Relaxed surfaces of Ti3GeN2 (P63/mmc)

Miller indices refer to the conventional cell with roughly a = 3.0 Å, c = 17.8 Å. A slab's termination, or an adsorbate's site, needn't be the most stable one. Unless it was free, the lattice is the bulk crystal's, which may come from another functional.

A (10-10) slab with N4Ti2 beyond the crystal's formula (Ge8N20Ti26), relaxed in PBEsol:
54
Lattice="2.9755 0 0 0 17.8014 0 0 0 26.7253" pbc="T T F"
N 0 1.006 7.56
N 0 7.894 7.56
Ge 1.488 4.45 8.191
Ti 1.488 0.034 8.299
Ti 1.488 8.867 8.299
Ti 0 2.309 8.925
Ti 0 6.592 8.925
N 0 10.238 9.098
N 0 16.464 9.098
N 1.488 1.232 9.897
N 1.488 7.668 9.897
Ti 1.488 11.222 9.962
Ti 1.488 15.48 9.962
Ge 0 4.45 10.707
Ge 0 13.351 10.656
Ti 0 0.014 10.824
Ti 0 8.887 10.824
Ti 1.488 2.364 11.611
Ti 1.488 6.537 11.611
N 1.488 10.145 11.64
N 1.488 16.557 11.64
N 0 1.245 12.505
N 0 7.656 12.505
Ti 0 11.313 12.542
Ti 0 15.389 12.542
Ti 1.488 0 13.363
Ge 1.488 4.45 13.354
Ti 1.488 8.901 13.363
Ge 1.488 13.351 13.371
Ti 0 2.413 14.183
Ti 0 6.488 14.183
N 0 10.145 14.221
N 0 16.557 14.221
N 1.488 1.245 15.085
N 1.488 7.656 15.085
Ti 1.488 11.264 15.115
Ti 1.488 15.438 15.115
Ti 0 8.914 15.901
Ti 0 17.788 15.901
Ge 0 13.351 16.019
Ge 0 4.45 16.069
Ti 1.488 2.321 16.764
Ti 1.488 6.579 16.764
N 1.488 10.133 16.828
N 1.488 16.569 16.828
N 0 1.338 17.627
N 0 7.563 17.627
Ti 0 11.21 17.801
Ti 0 15.492 17.801
Ti 1.488 8.934 18.426
Ti 1.488 17.768 18.426
Ge 1.488 13.351 18.534
N 0 9.907 19.165
N 0 16.795 19.165

A (10-10) slab with GeN6Ti beyond the crystal's formula (Ge18N40Ti52), relaxed in PBEsol:
110
Lattice="5.951 0 0 0 17.8014 0 0 0 26.7253" pbc="T T F"
N 0.001 1.085 7.558
N 2.975 1.085 7.558
N 0.001 7.816 7.558
N 2.975 7.816 7.558
Ge 1.488 4.45 8.201
Ge 4.463 4.45 8.209
Ti 1.488 0.108 8.287
Ti 4.463 0.111 8.278
Ti 1.488 8.792 8.287
Ti 4.463 8.79 8.278
Ge 4.463 13.351 8.47
Ti 0.001 2.353 8.956
Ti 2.975 2.353 8.956
Ti 0.001 6.548 8.956
Ti 2.975 6.548 8.956
N 0.005 10.144 9.081
N 2.97 10.144 9.081
N 0.005 16.558 9.081
N 2.97 16.558 9.081
N 1.488 1.272 9.907
N 4.463 1.273 9.91
N 1.488 7.629 9.907
N 4.463 7.628 9.91
Ti 1.488 11.164 9.907
Ti 4.463 11.164 9.861
Ti 1.488 15.538 9.907
Ti 4.463 15.538 9.861
Ge 0.06 13.351 10.575
Ge 2.915 13.351 10.575
Ge 0.001 4.45 10.746
Ge 2.975 4.45 10.746
Ti 2.977 0.046 10.824
Ti 5.95 0.046 10.824
Ti 2.977 8.855 10.824
Ti 5.95 8.855 10.824
Ti 1.488 2.374 11.643
Ti 4.463 2.379 11.643
Ti 1.488 6.527 11.643
Ti 4.463 6.522 11.643
N 1.488 10.128 11.619
N 4.463 10.125 11.635
N 1.488 16.574 11.619
N 4.463 16.577 11.635
N 2.979 1.253 12.534
N 5.948 1.253 12.534
N 2.979 7.648 12.534
N 5.948 7.648 12.534
Ti 2.978 11.311 12.492
Ti 5.949 11.311 12.492
Ti 2.978 15.391 12.492
Ti 5.949 15.391 12.492
Ge 1.488 13.351 13.349
Ge 4.463 13.351 13.294
Ti 1.488 0 13.363
Ti 4.463 0 13.363
Ge 1.488 4.45 13.376
Ge 4.463 4.45 13.431
Ti 1.488 8.901 13.363
Ti 4.463 8.901 13.363
Ti 2.978 2.411 14.233
Ti 5.949 2.411 14.233
Ti 2.978 6.49 14.233
Ti 5.949 6.49 14.233
N 2.979 10.153 14.191
N 5.948 10.153 14.191
N 2.979 16.549 14.191
N 5.948 16.549 14.191
N 1.488 1.227 15.107
N 4.463 1.224 15.09
N 1.488 7.674 15.107
N 4.463 7.677 15.09
Ti 1.488 11.275 15.082
Ti 4.463 11.279 15.082
Ti 1.488 15.427 15.082
Ti 4.463 15.423 15.082
Ti 2.977 8.947 15.901
Ti 5.95 8.947 15.901
Ti 2.977 17.755 15.901
Ti 5.95 17.755 15.901
Ge 0.001 13.351 15.979
Ge 2.975 13.351 15.979
Ge 0.06 4.45 16.15
Ge 2.915 4.45 16.15
Ti 1.488 2.263 16.818
Ti 1.488 6.637 16.818
N 1.488 10.172 16.818
N 4.463 10.174 16.816
N 1.488 16.53 16.818
N 4.463 16.529 16.816
Ti 4.463 2.264 16.865
Ti 4.463 6.637 16.865
N 0.005 1.244 17.644
N 2.97 1.244 17.644
N 0.005 7.657 17.644
N 2.97 7.657 17.644
Ti 0.001 11.253 17.77
Ti 2.975 11.253 17.77
Ti 0.001 15.449 17.77
Ti 2.975 15.449 17.77
Ge 4.463 4.45 18.255
Ti 1.488 9.009 18.439
Ti 4.463 9.012 18.447
Ti 1.488 17.693 18.439
Ti 4.463 17.691 18.447
Ge 1.488 13.351 18.524
Ge 4.463 13.351 18.516
N 0.001 9.986 19.168
N 2.975 9.986 19.168
N 0.001 16.716 19.168
N 2.975 16.716 19.168
